Relaxed structures: Fm-3m TiN(100) on Ccce AuSn4(010)

5 cells of TiN(100) on 1 of AuSn4(010), with [031] along [001]; the film is strained by −2.4% and −2.6% in the plane and +1.1% along its normal. The learned potential PET-MAD placed the film on the substrate, for up to three pairs of terminations. DFT then relaxed up to 6 Å on each side of the interface, with the rest of the substrate held and the rest of the film rigid, and the same atoms of each slab alone.

The interface (4 Au, 30 N, 16 Sn and 30 Ti atoms), relaxed in r2SCAN+rVV10:
80
Lattice="6.5157 0 0 0 6.5326 0 0 0 36" pbc="T T F"
Au 6.513 6.525 6.574
Sn 4.656 1.823 6.96
Sn 1.807 1.851 7.015
Sn 1.854 4.697 6.955
Sn 4.698 4.671 7.019
Sn 1.076 1.083 9.82
Sn 5.443 5.458 9.822
Sn 4.334 2.194 9.851
Sn 2.18 4.349 9.852
Au 3.258 0 11.374
Au 0 3.266 11.374
Sn 5.485 1.082 12.894
Sn 2.212 2.156 12.904
Sn 4.305 4.381 12.907
Sn 1.029 5.454 12.894
Sn 1.985 0.859 15.619
Sn 4.527 5.692 15.621
Sn 5.667 2.016 15.681
Sn 0.848 4.534 15.683
Au 3.257 3.276 15.785
Ti 3.257 3.298 18.65
N 0 0.031 18.679
Ti 1.953 0.689 18.703
N 3.907 1.334 18.69
Ti 5.86 1.988 18.704
N 1.3 2.646 18.689
N 5.215 3.949 18.689
Ti 0.655 4.608 18.704
N 2.607 5.262 18.689
Ti 4.562 5.907 18.703
N 3.257 3.298 20.749
Ti 0 0.032 20.819
N 1.955 0.686 20.766
Ti 3.908 1.34 20.812
N 5.862 1.993 20.768
Ti 1.303 2.646 20.813
Ti 5.212 3.951 20.813
N 0.652 4.604 20.769
Ti 2.606 5.257 20.812
N 4.559 5.911 20.765
Ti 1.953 0.686 22.903
Ti 5.863 1.992 22.903
Ti 3.257 3.299 22.904
Ti 0.652 4.606 22.903
Ti 4.561 5.911 22.903
N 0 0.033 22.954
N 3.909 1.34 22.953
N 1.304 2.646 22.953
N 5.211 3.952 22.953
N 2.606 5.257 22.953
N 1.956 0.686 25.049
N 5.865 1.993 25.049
N 3.259 3.299 25.049
N 0.652 4.606 25.049
N 4.562 5.912 25.049
Ti 0 0.032 25.082
Ti 3.909 1.339 25.082
Ti 1.303 2.645 25.082
Ti 5.212 3.952 25.082
Ti 2.606 5.258 25.082
N 6.514 0.035 27.197
Ti 1.951 0.688 27.174
N 3.908 1.341 27.197
Ti 5.86 1.994 27.174
N 1.301 2.648 27.197
Ti 3.254 3.301 27.174
N 5.211 3.954 27.197
Ti 0.648 4.607 27.174
N 2.604 5.261 27.197
Ti 4.557 5.914 27.174
Ti 6.514 0.035 29.202
Ti 3.908 1.341 29.202
Ti 1.302 2.648 29.202
Ti 5.211 3.954 29.202
Ti 2.605 5.261 29.202
N 1.954 0.686 29.414
N 5.864 1.993 29.414
N 3.257 3.299 29.414
N 0.651 4.606 29.414
N 4.56 5.912 29.414

The strained slab of Fm-3m TiN(100) alone (30 N and 30 Ti atoms), relaxed in r2SCAN+rVV10:
60
Lattice="6.5157 0 0 0 6.5326 0 0 0 24" pbc="T T F"
N 6.514 0.039 6.599
N 3.908 1.346 6.599
N 1.301 2.652 6.599
N 5.211 3.959 6.599
N 2.605 5.265 6.599
Ti 1.953 0.693 6.797
Ti 5.862 1.999 6.797
Ti 3.256 3.305 6.797
Ti 0.65 4.612 6.797
Ti 4.559 5.919 6.797
Ti 6.514 0.039 8.831
N 1.953 0.693 8.782
Ti 3.908 1.346 8.831
N 5.862 1.999 8.782
Ti 1.301 2.652 8.831
N 3.256 3.305 8.782
Ti 5.211 3.959 8.831
N 0.65 4.612 8.782
Ti 2.604 5.265 8.831
N 4.559 5.919 8.782
Ti 1.953 0.693 10.882
Ti 5.862 1.999 10.882
Ti 3.256 3.306 10.882
Ti 0.649 4.612 10.882
Ti 4.559 5.919 10.882
N 6.514 0.04 10.96
N 3.908 1.346 10.96
N 1.301 2.653 10.96
N 5.211 3.959 10.96
N 2.604 5.266 10.96
Ti 6.514 0.039 13.085
N 1.954 0.693 13.052
Ti 3.907 1.346 13.085
N 5.863 2 13.052
Ti 1.301 2.652 13.085
N 3.257 3.306 13.052
Ti 5.211 3.959 13.085
N 0.651 4.613 13.052
Ti 2.604 5.265 13.085
N 4.56 5.919 13.052
N 6.512 0.041 15.2
Ti 1.95 0.695 15.177
N 3.906 1.348 15.2
Ti 5.859 2.001 15.177
N 1.3 2.655 15.2
Ti 3.253 3.308 15.177
N 5.209 3.961 15.2
Ti 0.646 4.614 15.177
N 2.603 5.268 15.2
Ti 4.556 5.921 15.177
Ti 6.513 0.042 17.205
Ti 3.907 1.348 17.205
Ti 1.3 2.655 17.205
Ti 5.21 3.961 17.205
Ti 2.603 5.268 17.205
N 1.953 0.693 17.418
N 5.862 2 17.418
N 3.256 3.306 17.418
N 0.649 4.613 17.418
N 4.559 5.919 17.418
